Relaxed structures from a DFT study of the aqueous cleavage of the Ge-Ge bond of Ge(OH)3-GeH3 (a cluster model of germanium) by HF2⁻; 3 further explicit waters

They can include metastable forms and fragments. Learned potentials proposed many of the starting structures.

The reactants' complex (2 F, 2 Ge, 13 H and 6 O atoms, charge -1, singlet), relaxed in B3LYP-D4 in a continuum of water:
23
pbc="F F F"
O -1.122 -1.271 0.142
Ge -0.208 -0.587 -1.252
O -1.492 0.108 -2.298
O 0.8 0.772 -0.594
Ge 1.224 -2.129 -2.469
F -0.717 2.371 0.898
F -0.794 1.403 2.992
O -2.782 1.988 -0.743
O 2.629 -0.295 1.138
O 0.317 -1.072 2.492
H -0.592 -1.257 0.98
H -2.023 0.771 -1.788
H 0.257 1.393 -0.043
H 2.239 -2.708 -1.472
H 0.348 -3.245 -3.056
H 1.941 -1.358 -3.587
H -0.767 1.855 2.036
H -3.501 1.585 -0.234
H -2.062 2.15 -0.084
H 2.044 0.161 0.482
H 3.127 0.414 1.572
H 1.197 -0.836 2.116
H -0.063 -0.213 2.77

The products' complex (2 F, 2 Ge, 13 H and 6 O atoms, charge -1, singlet), relaxed in B3LYP-D4 in a continuum of water:
23
pbc="F F F"
O 0.4 1.306 1.38
Ge -0.762 1.626 0.035
O -1.668 3.176 -0.022
O -1.055 0.353 -1.209
Ge 2.7 -0.26 -1.86
F -2.1 0.853 1.081
F 0.576 2.396 -0.991
O -0.482 -2.237 -0.253
O -2.914 -1.786 1.148
O 0.788 -1.335 2.069
H -2.142 -2.139 0.656
H 3.59 -1.462 -2.226
H -0.442 0.481 -1.952
H 1.455 -0.262 -2.764
H 2.281 -0.363 -0.388
H 3.491 1.041 -2.086
H -2.496 3.089 0.476
H 0.027 -2.01 0.559
H 1.28 1.63 1.128
H 0.635 -0.379 1.875
H -0.657 -1.361 -0.662
H 0.213 -1.531 2.824
H -2.716 -0.828 1.18

An intermediate (2 F, 2 Ge, 13 H and 6 O atoms, charge -1, singlet), relaxed in B3LYP-D4 in a continuum of water:
23
pbc="F F F"
O 0.689 1.798 -0.342
Ge 0.808 0.435 0.88
O 0.679 -0.853 -0.551
O -0.811 -0.109 1.534
Ge 2.929 -0.371 1.763
F 0.743 -3.151 0.053
F 0.787 1.824 2.258
O -1.539 -0.609 -2.262
O -1.435 2.08 -2.004
O -2.807 -1.399 0.124
H 0.77 2.634 0.144
H -0.089 -0.74 -1.157
H -1.051 0.449 2.291
H 3.929 0.8 1.781
H 2.707 -0.861 3.206
H 3.499 -1.52 0.913
H 0.711 -2.124 -0.208
H -1.587 0.382 -2.29
H -1.461 -0.905 -3.181
H -2.178 2.416 -1.48
H -0.678 2.01 -1.365
H -2.493 -1.227 -0.787
H -2.121 -0.958 0.677

An intermediate (2 F, 2 Ge, 13 H and 6 O atoms, charge -1, singlet), relaxed in B3LYP-D4 in a continuum of water:
23
pbc="F F F"
O -1.461 -0.745 -1.5
Ge -2.094 0.287 -0.229
O -2.788 -0.515 1.17
O -0.968 1.541 0.336
Ge 1.681 1.483 -2.166
F -3.445 1.118 -0.991
F 0.23 -2.425 -0.477
O 1.986 -0.857 0.029
O -0.747 -2.049 2.02
O 0.833 0.331 2.07
H -0.81 -1.418 -1.14
H -2.105 -1.133 1.565
H -0.394 1.876 -0.39
H 1.081 1.278 -3.627
H 0.51 2.476 -1.685
H 2.683 2.657 -2.561
H 1.232 -1.578 -0.22
H 1.648 -0.383 0.855
H 1.973 -0.135 -0.72
H -0.408 -2.312 1.131
H -0.158 -1.311 2.276
H 0.201 0.904 1.576
H 1.319 0.91 2.677

An intermediate (2 F, 2 Ge, 13 H and 6 O atoms, charge -1, singlet), relaxed in B3LYP-D4 in a continuum of water:
23
pbc="F F F"
O 0.407 -0.969 -0.755
Ge -0.177 -1.27 1.223
O -1.041 -2.703 0.524
O 1.601 -1.544 1.511
Ge -1.199 0.933 1.421
F -0.57 -1.85 2.985
F 1.691 1.118 -1.291
O -1.657 -0.319 -2.365
O 3.051 0.824 0.963
O -0.483 2.15 -2.252
H -0.383 -0.861 -1.353
H -1.485 -3.18 1.243
H 1.727 -1.8 2.439
H -1.762 1.108 2.842
H -2.332 1.034 0.387
H -0.133 2.001 1.136
H -1.318 0.613 -2.405
H -1.586 -0.655 -3.271
H 0.377 1.821 -1.86
H 2.61 -0.005 1.243
H 2.594 1.029 0.11
H -0.902 2.662 -1.544
H 0.969 -0.135 -0.933
